Relaxed point defects in HgCd4Te5 (R3m)

Each is one defect in a periodic cell, named by the atoms that it adds and removes. Nearby atoms may have rearranged, and its site needn't be the most stable one. Unless it was free, the lattice is the bulk crystal's, which may come from another functional.

One interstitial Co atom (Cd32CoHg8Te40, net moment 1 μB), relaxed in r2SCAN+rVV10 with the lattice free:
81
Lattice="9.1931 0.0216 0.0049 4.5776 -7.9925 -0.0443 0.0301 21.1228 -37.4943" pbc="T T T"
Te 4.616 13.141 -34.736
Te 9.216 13.143 -34.736
Te 2.327 17.139 -34.723
Te 6.926 17.147 -34.717
Cd 6.916 11.799 -33.812
Cd 11.516 11.807 -33.804
Cd 4.626 15.801 -33.797
Cd 9.227 15.802 -33.802
Te 6.917 11.782 -30.986
Te 11.518 11.787 -30.976
Te 4.624 15.789 -30.97
Te 9.232 15.773 -30.977
Cd 4.626 10.411 -30.071
Cd 9.216 10.447 -30.039
Cd 2.34 14.425 -30.03
Cd 6.925 14.446 -30.049
Te 4.638 10.354 -27.248
Te 9.209 10.449 -27.212
Te 2.354 14.397 -27.206
Te 6.907 14.443 -27.227
Cd 6.945 9.051 -26.265
Cd 11.504 9.1 -26.281
Cd 4.652 13.008 -26.326
Cd 9.21 13.124 -26.298
Te 11.5 9.09 -23.457
Te 4.674 12.979 -23.509
Te 9.22 13.158 -23.47
Te 6.952 9.051 -23.435
Cd 9.234 7.658 -22.572
Cd 2.313 11.744 -22.591
Cd 4.622 7.765 -22.469
Cd 7 11.737 -22.497
Te 9.513 6.837 -19.884
Te 6.67 4.122 -19.83
Te 11.811 3.323 -19.728
Te 4.507 8.11 -19.672
Hg 9.104 3.158 -18.874
Hg 6.918 6.996 -18.88
Hg 3.104 5.863 -18.679
Hg 1.094 9.158 -18.702
Co 4.733 3.439 -18.393
Te 2.306 6.846 -16.056
Te 9.137 2.858 -16.034
Te 6.91 6.847 -16.014
Te 4.479 2.941 -15.928
Cd 11.413 1.493 -15.079
Cd 6.803 1.564 -15.133
Cd 9.222 5.508 -15.073
Cd 4.59 5.608 -14.947
Te 6.88 1.457 -12.289
Te 11.466 1.493 -12.249
Te 4.614 5.493 -12.15
Te 9.195 5.494 -12.245
Cd 4.579 0.134 -11.326
Cd 9.177 0.168 -11.278
Cd 2.292 4.128 -11.304
Cd 6.923 4.102 -11.308
Te 4.584 0.113 -8.503
Te 9.177 0.134 -8.462
Te 2.297 4.108 -8.476
Te 6.903 4.112 -8.479
Cd 6.879 -1.231 -7.562
Cd 11.483 -1.223 -7.57
Cd 4.601 2.77 -7.547
Cd 9.199 2.791 -7.515
Te 9.177 -5.242 -4.765
Te 4.582 -5.251 -4.745
Te 2.292 -1.26 -4.748
Te 6.885 -1.247 -4.737
Cd 4.59 -2.592 -3.804
Cd 9.188 -2.586 -3.812
Cd 2.308 1.394 -3.789
Cd 6.897 1.409 -3.785
Te 6.884 -6.616 -1.011
Te 11.478 -6.603 -1.008
Te 4.594 -2.617 -0.985
Te 9.189 -2.604 -0.99
Hg 4.586 -7.964 -0.07
Hg 9.184 -7.956 -0.068
Hg 2.295 -3.968 -0.057
Hg 6.896 -3.96 -0.051
